Relaxed structures: Mg2PdO4

The amount of S in Mg2PdO4 was varied, by putting it in place of one O atom (4-fold site) in cells of 56, 28 and 14 atoms. In each cell the atoms and the lattice relaxed.

S substituting for O (4-fold site) in Mg2PdO4 (Cmmm), 3.12% S, relaxed in HSE06:
{"group": "Fmm2", "cell": {"a": 11.99, "b": 17.178, "c": 11.905}, "sites": [["Mg", "8c", 0, 0.121, 0.3775], ["Mg", "8c", 0, 0.1221, 0.6256], ["Mg", "8c", 0, 0.1262, 0.8772], ["Mg", "8c", 0, 0.1417, 0.1334], ["Mg", "16e", 0.249, 0.1236, 0.876], ["Mg", "16e", 0.2498, 0.125, 0.6253], ["O", "4a", 0, 0, 0.3546], ["O", "4a", 0, 0, 0.6409], ["O", "4a", 0, 0, 0.8615], ["O", "8b", 0.25, 0.25, 0.1085], ["O", "8b", 0.25, 0.25, 0.3898], ["O", "8c", 0, 0.2434, 0.6085], ["O", "8c", 0, 0.2466, 0.3894], ["O", "8d", 0.2463, 0, 0.8639], ["O", "8d", 0.2467, 0, 0.6406], ["O", "16e", 0.1245, 0.1159, 0.7513], ["O", "16e", 0.1248, 0.1378, 0.0007], ["O", "16e", 0.126, 0.1311, 0.4998], ["O", "16e", 0.1263, 0.1169, 0.2505], ["Pd", "8d", 0.1242, 0, 0.7518], ["Pd", "8d", 0.1278, 0, 0.2474], ["Pd", "16e", 0.1255, 0.2471, 0.4986], ["S", "4a", 0, 0, 0.1075]]}

S substituting for O (4-fold site) in Mg2PdO4 (Cmmm), 3.12% S, relaxed in PBEsol:
{"group": "Fmm2", "cell": {"a": 12.032, "b": 17.205, "c": 11.901}, "sites": [["Mg", "8c", 0, 0.1213, 0.3772], ["Mg", "8c", 0, 0.122, 0.6255], ["Mg", "8c", 0, 0.1263, 0.8773], ["Mg", "8c", 0, 0.1414, 0.1328], ["Mg", "16e", 0.2491, 0.1237, 0.876], ["Mg", "16e", 0.2498, 0.125, 0.6253], ["O", "4a", 0, 0, 0.3555], ["O", "4a", 0, 0, 0.6402], ["O", "4a", 0, 0, 0.8631], ["O", "8b", 0.25, 0.25, 0.1098], ["O", "8b", 0.25, 0.25, 0.3886], ["O", "8c", 0, 0.243, 0.6097], ["O", "8c", 0, 0.2466, 0.3882], ["O", "8d", 0.2465, 0, 0.6392], ["O", "8d", 0.2471, 0, 0.8649], ["O", "16e", 0.1246, 0.1168, 0.7514], ["O", "16e", 0.1247, 0.137, 0.0009], ["O", "16e", 0.1258, 0.1302, 0.4999], ["O", "16e", 0.1263, 0.1177, 0.2505], ["Pd", "8d", 0.1243, 0, 0.752], ["Pd", "8d", 0.1275, 0, 0.247], ["Pd", "16e", 0.1255, 0.247, 0.4986], ["S", "4a", 0, 0, 0.1057]]}

S substituting for O (4-fold site) in Mg2PdO4 (Cmmm), 3.12% S, relaxed in r2SCAN:
{"group": "Fmm2", "cell": {"a": 12.026, "b": 17.211, "c": 11.888}, "sites": [["Mg", "8c", 0, 0.1212, 0.3774], ["Mg", "8c", 0, 0.1221, 0.6254], ["Mg", "8c", 0, 0.1265, 0.8769], ["Mg", "8c", 0, 0.1415, 0.1331], ["Mg", "16e", 0.249, 0.1237, 0.8761], ["Mg", "16e", 0.2497, 0.1251, 0.6254], ["O", "4a", 0, 0, 0.3568], ["O", "4a", 0, 0, 0.6391], ["O", "4a", 0, 0, 0.8632], ["O", "8b", 0.25, 0.25, 0.1105], ["O", "8b", 0.25, 0.25, 0.3878], ["O", "8c", 0, 0.2432, 0.6104], ["O", "8c", 0, 0.2465, 0.3875], ["O", "8d", 0.2467, 0, 0.8656], ["O", "8d", 0.2468, 0, 0.6386], ["O", "16e", 0.1246, 0.1169, 0.7512], ["O", "16e", 0.1248, 0.137, 0.0008], ["O", "16e", 0.1259, 0.1301, 0.4999], ["O", "16e", 0.1263, 0.1179, 0.2507], ["Pd", "8d", 0.1243, 0, 0.7518], ["Pd", "8d", 0.1275, 0, 0.2474], ["Pd", "16e", 0.1255, 0.247, 0.4986], ["S", "4a", 0, 0, 0.1057]]}

S substituting for O (4-fold site) in Mg2PdO4 (Cmmm), 6.25% S, relaxed in HSE06:
{"group": "Fmm2", "cell": {"a": 6.006, "b": 17.416, "c": 11.892}, "sites": [["Mg", "8c", 0, 0.1214, 0.8795], ["Mg", "8c", 0, 0.1224, 0.3778], ["Mg", "8c", 0, 0.1246, 0.6261], ["Mg", "8c", 0, 0.1398, 0.1335], ["O", "4a", 0, 0, 0.3576], ["O", "4a", 0, 0, 0.6398], ["O", "4a", 0, 0, 0.8675], ["O", "8c", 0, 0.2466, 0.6078], ["O", "8c", 0, 0.2492, 0.3885], ["O", "16e", 0.2485, 0.1156, 0.7517], ["O", "16e", 0.2492, 0.1361, 0.5005], ["Pd", "8b", 0.25, 0.25, 0.4971], ["Pd", "8d", 0.2468, 0, 0.7491], ["S", "4a", 0, 0, 0.1078]]}

S substituting for O (4-fold site) in Mg2PdO4 (Cmmm), 6.25% S, relaxed in PBEsol:
{"group": "Fmm2", "cell": {"a": 6.023, "b": 17.445, "c": 11.877}, "sites": [["Mg", "8c", 0, 0.1218, 0.8793], ["Mg", "8c", 0, 0.1225, 0.3777], ["Mg", "8c", 0, 0.1242, 0.6261], ["Mg", "8c", 0, 0.1396, 0.133], ["O", "4a", 0, 0, 0.3589], ["O", "4a", 0, 0, 0.6382], ["O", "4a", 0, 0, 0.8688], ["O", "8c", 0, 0.2461, 0.6093], ["O", "8c", 0, 0.249, 0.3872], ["O", "16e", 0.2485, 0.1164, 0.7519], ["O", "16e", 0.2496, 0.1353, 0.5008], ["Pd", "8b", 0.25, 0.25, 0.4973], ["Pd", "8d", 0.2473, 0, 0.7489], ["S", "4a", 0, 0, 0.106]]}

S substituting for O (4-fold site) in Mg2PdO4 (Cmmm), 6.25% S, relaxed in r2SCAN:
{"group": "Fmm2", "cell": {"a": 6.022, "b": 17.453, "c": 11.878}, "sites": [["Mg", "8c", 0, 0.1218, 0.1209], ["Mg", "8c", 0, 0.1225, 0.6222], ["Mg", "8c", 0, 0.1246, 0.3738], ["Mg", "8c", 0, 0.1396, 0.8668], ["O", "4a", 0, 0, 0.1311], ["O", "4a", 0, 0, 0.3621], ["O", "4a", 0, 0, 0.6402], ["O", "8c", 0, 0.2463, 0.3902], ["O", "8c", 0, 0.2492, 0.6135], ["O", "16e", 0.2485, 0.1166, 0.2481], ["O", "16e", 0.2494, 0.1353, 0.4993], ["Pd", "8b", 0.25, 0.25, 0.0029], ["Pd", "8d", 0.2472, 0, 0.251], ["S", "4a", 0, 0, 0.8941]]}

S substituting for O (4-fold site) in Mg2PdO4 (Cmmm), 12.5% S, relaxed in HSE06:
14
Lattice="-5.9135 0 0 2.9568 -4.4709 3.0198 2.9568 4.4709 3.0198" pbc="T T T"
S -4.657 0 0
O -1.705 0 0
O -2.931 -2.008 1.512
Pd -2.994 0 1.527
O -2.931 2.008 1.512
Mg 1.543 -2.311 3.02
Mg -1.37 -1.981 3.02
O -1.559 0 3.02
O 1.635 0 3.02
Mg -1.37 1.981 3.02
Mg 1.543 2.311 3.02
O 2.982 -2.008 4.527
Pd 2.919 0 4.513
O 2.982 2.008 4.527

S substituting for O (4-fold site) in Mg2PdO4 (Cmmm), 12.5% S, relaxed in PBEsol:
14
Lattice="-5.9021 0 0 2.951 -4.4794 3.0239 2.951 4.4794 3.0239" pbc="T T T"
S -4.668 0 0
O -1.681 0 0
O -2.921 -2.025 1.516
Pd -2.991 0 1.527
O -2.921 2.025 1.516
Mg 1.54 -2.311 3.024
Mg -1.371 -1.991 3.024
O -1.542 0 3.024
O 1.609 0 3.024
Mg -1.371 1.991 3.024
Mg 1.54 2.311 3.024
O 2.981 -2.025 4.532
Pd 2.911 0 4.52
O 2.981 2.025 4.532

S substituting for O (4-fold site) in Mg2PdO4 (Cmmm), 12.5% S, relaxed in r2SCAN:
14
Lattice="-5.9107 0 0 2.9553 -4.4826 3.0247 2.9553 4.4826 3.0247" pbc="T T T"
S -4.678 0 0
O -1.68 0 0
O -2.926 -2.029 1.516
Pd -2.995 0 1.527
O -2.926 2.029 1.516
Mg 1.541 -2.313 3.025
Mg -1.372 -1.99 3.025
O -1.54 0 3.025
O 1.609 0 3.025
Mg -1.372 1.99 3.025
Mg 1.541 2.313 3.025
O 2.985 -2.029 4.534
Pd 2.915 0 4.522
O 2.985 2.029 4.534
